Relaxed structures from a DFT study of an ordered monolayer of the thiol C12H26S (R-SH → RS* + H*, R = dodecyl, H* on a surface anion) on bare GaN(10-10)

They can include metastable forms, forms that only their symmetry keeps from distorting, and reference structures, such as a clean host or a free molecule. Many lattices were held, and may come from another functional. Learned potentials proposed many of the starting structures, and made any amorphous part.

A slab (24 C, 40 Ga, 52 H, 40 N and 2 S atoms), relaxed in rev-vdW-DF2 with the first 40 atoms held:
158
Lattice="-2.1454 10.6106 0 -8.053 1.5158 0 0 0 48" pbc="T T F"
N -2.328 0.959 1
N -7.589 3.991 1
N -4.797 5.507 1
N -2.005 7.022 1
N -7.266 10.054 1
Ga -6.734 2.416 1.248
Ga -3.942 3.932 1.248
Ga -1.15 5.448 1.248
Ga -6.411 8.479 1.248
Ga -3.619 9.995 1.248
Ga -1.228 2.262 1.797
Ga -6.489 5.293 1.797
Ga -3.697 6.809 1.797
Ga -8.957 9.841 1.797
Ga -6.165 11.357 1.797
N -4.948 2.455 1.881
N -2.155 3.97 1.881
N -7.416 7.002 1.881
N -4.624 8.518 1.881
N -9.885 11.549 1.881
N -0.935 1.723 3.729
N -6.196 4.754 3.729
N -3.404 6.27 3.729
N -8.665 9.302 3.729
N -5.873 10.818 3.729
Ga -0.011 0.02 3.779
Ga -5.272 3.052 3.779
Ga -2.48 4.567 3.779
Ga -7.74 7.599 3.779
Ga -4.948 9.115 3.779
Ga -2.63 1.514 4.622
N -6.354 1.715 4.649
N -3.561 3.231 4.649
Ga -7.89 4.546 4.622
Ga -5.098 6.062 4.622
N -8.822 6.263 4.649
Ga -2.306 7.578 4.622
N -6.03 7.778 4.649
N -3.238 9.294 4.649
Ga -7.567 10.609 4.622
N -2.351 0.959 6.505
Ga -6.656 2.27 6.519
Ga -3.867 3.791 6.516
N -7.598 3.987 6.499
Ga -1.072 5.305 6.518
N -4.779 5.521 6.514
N -2.008 7.018 6.482
Ga -6.331 8.342 6.52
Ga -3.548 9.863 6.514
N -7.255 10.062 6.483
Ga -1.262 2.271 7.412
N -4.953 2.482 7.438
N -2.181 3.996 7.445
Ga -6.498 5.315 7.379
Ga -3.678 6.851 7.431
N -7.423 7.017 7.418
Ga -8.963 9.862 7.383
N -9.908 11.572 7.425
N -4.628 8.552 7.452
Ga -6.189 11.363 7.461
N -8.653 9.28 9.183
Ga -8.003 1.534 9.311
N -0.957 1.697 9.285
Ga -5.293 2.964 9.324
Ga -2.426 4.559 9.328
N -6.162 4.72 9.298
Ga -7.729 7.581 9.327
Ga -4.981 9.094 9.335
N -3.344 6.279 9.375
N -5.912 10.8 9.356
Ga -5.162 6.213 9.942
Ga -7.959 4.657 9.953
N -6.368 1.723 10.217
N -3.554 3.22 10.181
N -8.812 6.261 10.198
Ga -2.201 7.62 10.249
N -6.042 7.786 10.195
N -3.226 9.274 10.173
Ga -7.697 10.645 10.206
Ga -2.643 1.483 10.275
H -3.372 9.629 11.135
H -3.733 3.492 11.159
H -7.995 7.432 12.027
H -7.601 3.361 12.115
S -8.961 9.655 12.223
S -2.374 0.886 12.431
H -1.709 3.242 12.454
H -6.154 9.074 12.711
C -8.099 8.155 12.848
H -5.795 6.651 12.935
C -1.452 2.357 13.061
C -7.992 3.669 13.113
H -5.629 2.09 13.325
H -7.518 4.64 13.364
C -6.747 8.511 13.453
H -8.77 7.714 13.603
H -8.02 1.64 13.859
H -3.539 5.803 13.853
C -5.974 7.252 13.85
H -4.037 8.232 13.918
H -1.84 2.536 14.078
C -7.57 2.613 14.134
C -6.06 2.449 14.28
H -6.876 9.173 14.33
H -5.597 3.437 14.483
H -6.595 6.621 14.516
C -4.639 7.539 14.538
H -3.719 1.003 14.703
C -3.84 6.265 14.817
H -1.538 4.741 14.954
H -8.003 2.891 15.115
H -1.941 7.237 15.206
H -8.268 11.095 15.176
H -4.497 5.523 15.312
C -5.697 1.481 15.409
H -4.83 8.069 15.492
C -4.194 1.35 15.639
C -2.598 6.482 15.682
H -3.767 2.352 15.85
C -1.815 5.191 15.928
H -7.574 5.163 15.978
H -4.056 10.427 15.952
H -6.189 1.81 16.344
H -7.955 7.651 16.295
H -2.478 4.451 16.418
H -6.458 10.028 16.605
H -2.903 6.918 16.652
C -8.607 6.892 16.771
C -5.968 11.009 16.775
H -5.489 4.079 16.926
C -4.461 10.797 16.914
C -7.821 5.596 16.968
H -1.823 1.163 17.093
H -2.164 9.268 17.193
H -5.893 6.53 17.282
H -8.468 4.849 17.468
H -6.38 11.387 17.731
C -6.533 5.77 17.773
H -8.883 7.308 17.759
H -4.571 8.849 17.849
C -5.742 4.47 17.93
C -4.079 9.826 18.03
C -2.572 9.615 18.162
H -3.798 5.388 18.303
H -6.39 3.704 18.397
H -8.288 9.607 18.434
H -10.135 12.105 18.363
H -3.903 3.688 18.822
C -4.465 4.634 18.753
H -6.775 6.179 18.773
H -2.662 7.645 19.045
H -4.486 10.193 18.993
C -2.184 8.621 19.257
C -8.725 9.953 19.384
H -8.233 10.905 19.643
H -4.693 4.966 19.779
H -2.603 8.959 20.222
H -8.466 9.218 20.162

A slab (24 C, 40 Ga, 52 H, 40 N and 2 S atoms), relaxed in rev-vdW-DF2 with the first 40 atoms held:
158
Lattice="-2.1454 10.6106 0 -8.053 1.5158 0 0 0 48" pbc="T T F"
N -2.328 0.959 1
N -7.589 3.991 1
N -4.797 5.507 1
N -2.005 7.022 1
N -7.266 10.054 1
Ga -6.734 2.416 1.248
Ga -3.942 3.932 1.248
Ga -1.15 5.448 1.248
Ga -6.411 8.479 1.248
Ga -3.619 9.995 1.248
Ga -1.228 2.262 1.797
Ga -6.489 5.293 1.797
Ga -3.697 6.809 1.797
Ga -8.957 9.841 1.797
Ga -6.165 11.357 1.797
N -4.948 2.455 1.881
N -2.155 3.97 1.881
N -7.416 7.002 1.881
N -4.624 8.518 1.881
N -9.885 11.549 1.881
N -0.935 1.723 3.729
N -6.196 4.754 3.729
N -3.404 6.27 3.729
N -8.665 9.302 3.729
N -5.873 10.818 3.729
Ga -0.011 0.02 3.779
Ga -5.272 3.052 3.779
Ga -2.48 4.567 3.779
Ga -7.74 7.599 3.779
Ga -4.948 9.115 3.779
Ga -2.63 1.514 4.622
N -6.354 1.715 4.649
N -3.561 3.231 4.649
Ga -7.89 4.546 4.622
Ga -5.098 6.062 4.622
N -8.822 6.263 4.649
Ga -2.306 7.578 4.622
N -6.03 7.778 4.649
N -3.238 9.294 4.649
Ga -7.567 10.609 4.622
N -2.312 0.962 6.489
Ga -6.672 2.287 6.512
Ga -3.86 3.788 6.521
N -7.617 3.994 6.501
Ga -1.078 5.305 6.523
N -4.797 5.504 6.486
N -2.004 7.034 6.526
Ga -6.335 8.343 6.51
Ga -3.533 9.85 6.522
N -7.274 10.052 6.48
Ga -4.029 0.769 7.369
N -4.976 2.47 7.411
N -2.17 4.002 7.446
Ga -6.505 5.319 7.387
Ga -3.719 6.803 7.429
N -7.426 7.042 7.434
N -4.634 8.523 7.423
Ga -8.948 9.877 7.431
Ga -1.259 2.283 7.453
N -9.892 11.587 7.47
N -6.203 4.738 9.218
N -5.852 10.796 9.171
Ga -5.219 3.063 9.279
N -3.422 6.235 9.336
Ga -7.764 7.546 9.319
Ga -4.899 9.112 9.282
N -0.96 1.696 9.409
Ga -2.461 4.517 9.39
N -8.616 9.309 9.367
Ga -2.184 10.598 9.361
Ga -7.934 4.683 10.04
Ga -2.376 7.688 9.976
N -6.014 7.765 10.142
Ga -2.778 1.574 10.189
N -6.33 1.7 10.189
N -3.59 3.247 10.184
N -8.823 6.282 10.231
N -3.246 9.284 10.218
Ga -7.466 10.64 10.21
Ga -5.127 5.998 10.264
H -6.17 8.022 11.128
H -6.448 2.027 11.16
H -4.734 9.196 12.169
S -6.184 11.178 12.199
H -2.708 5.568 12.277
S -5.768 5.425 12.372
H -1.194 0.592 12.534
H -4.172 3.609 12.529
C -5.032 9.938 12.923
C -4.379 4.503 13.137
C -3.115 5.344 13.283
H -8.33 7.128 13.342
H -2.432 9.007 13.32
C -3.792 10.69 13.405
H -6.96 1.993 13.611
H -1.786 3.663 13.596
H -3.361 6.311 13.762
H -5.558 9.439 13.752
C -2.735 9.789 14.044
H -1.942 0.872 14.118
H -4.755 4.195 14.128
C -2.045 4.617 14.099
C -8.824 6.952 14.318
C -7.418 1.497 14.491
H -8.144 10.471 14.541
H -6.046 7.224 14.602
H -9.094 7.948 14.724
H -4.679 1.954 14.791
H -7.584 5.268 14.851
H -3.169 9.26 14.914
H -2.472 4.344 15.085
H -7.75 2.318 15.157
C -8.502 11.277 15.213
C -7.854 6.258 15.273
C -6.573 7.041 15.558
C -5.167 1.507 15.677
H -3.803 7.199 15.802
H -5.915 10.478 15.87
H -2.5 2.074 16.021
H -6.831 8.035 15.975
H -5.428 5.296 16.112
H -8.964 10.772 16.083
H -8.375 6.053 16.23
H -5.537 2.353 16.289
C -5.637 6.306 16.518
C -6.273 11.333 16.477
C -4.311 7.024 16.77
C -2.929 1.569 16.909
H -1.53 7.113 16.949
H -3.651 10.552 16.933
H -8.257 3.614 17.11
H -4.51 8.028 17.197
H -3.183 5.247 17.277
H -6.751 10.889 17.372
H -6.155 6.142 17.483
C -1.833 0.76 17.604
H -3.273 2.38 17.58
C -3.368 6.255 17.698
C -2.03 6.959 17.926
H -7.245 1.485 17.985
C -0.616 1.594 18.006
H -7.272 8.594 18.141
H -5.918 3.647 18.213
H -2.214 7.971 18.337
H -8.936 6.714 18.437
H -4.398 10.875 18.502
C -7.565 2.288 18.675
H -0.935 2.406 18.689
H -3.868 6.092 18.673
C -9.137 7.717 18.859
C -6.355 3.128 19.083
C -7.816 8.451 19.089
H -5.563 2.508 19.534
H -7.991 9.451 19.522
H -7.98 1.778 19.563
H -6.638 3.9 19.818
H -1.59 6.029 19.827
H -7.153 7.9 19.775

A slab (40 Ga and 40 N atoms), relaxed in rev-vdW-DF2 with the first 40 atoms held:
80
Lattice="-2.1454 10.6106 0 -8.053 1.5158 0 0 0 48" pbc="T T F"
N -2.328 0.959 1
N -7.589 3.991 1
N -4.797 5.507 1
N -2.005 7.022 1
N -7.266 10.054 1
Ga -6.734 2.416 1.248
Ga -3.942 3.932 1.248
Ga -1.15 5.448 1.248
Ga -6.411 8.479 1.248
Ga -3.619 9.995 1.248
Ga -1.228 2.262 1.797
Ga -6.489 5.293 1.797
Ga -3.697 6.809 1.797
Ga -8.957 9.841 1.797
Ga -6.165 11.357 1.797
N -4.948 2.455 1.881
N -2.155 3.97 1.881
N -7.416 7.002 1.881
N -4.624 8.518 1.881
N -9.885 11.549 1.881
N -0.935 1.723 3.729
N -6.196 4.754 3.729
N -3.404 6.27 3.729
N -8.665 9.302 3.729
N -5.873 10.818 3.729
Ga -0.011 0.02 3.779
Ga -5.272 3.052 3.779
Ga -2.48 4.567 3.779
Ga -7.74 7.599 3.779
Ga -4.948 9.115 3.779
Ga -2.63 1.514 4.622
N -6.354 1.715 4.649
N -3.561 3.231 4.649
Ga -7.89 4.546 4.622
Ga -5.098 6.062 4.622
N -8.822 6.263 4.649
Ga -2.306 7.578 4.622
N -6.03 7.778 4.649
N -3.238 9.294 4.649
Ga -7.567 10.609 4.622
N -2.327 0.958 6.497
Ga -6.654 2.27 6.529
Ga -3.862 3.785 6.529
N -7.589 3.99 6.497
N -4.796 5.506 6.497
Ga -9.123 6.817 6.529
N -2.004 7.022 6.497
Ga -6.331 8.333 6.529
Ga -3.539 9.849 6.529
N -7.265 10.053 6.497
Ga -4.035 0.774 7.389
Ga -1.243 2.29 7.389
N -4.962 2.482 7.444
N -2.17 3.998 7.445
Ga -6.504 5.322 7.389
Ga -3.712 6.838 7.389
N -7.431 7.03 7.444
N -4.639 8.546 7.445
Ga -8.973 9.869 7.389
N -9.9 11.577 7.445
N -0.92 1.696 9.298
N -6.181 4.728 9.299
N -3.389 6.244 9.299
N -8.65 9.275 9.299
N -5.858 10.791 9.298
Ga -5.251 3.016 9.39
Ga -2.459 4.532 9.391
Ga -7.72 7.564 9.391
Ga -4.928 9.08 9.39
Ga -10.189 12.111 9.39
Ga -2.706 1.655 9.965
Ga -7.966 4.686 9.966
Ga -5.174 6.202 9.966
Ga -2.382 7.719 9.966
Ga -7.643 10.75 9.966
N -6.357 1.724 10.217
N -3.565 3.24 10.218
N -8.825 6.27 10.218
N -6.034 7.787 10.218
N -3.242 9.303 10.218
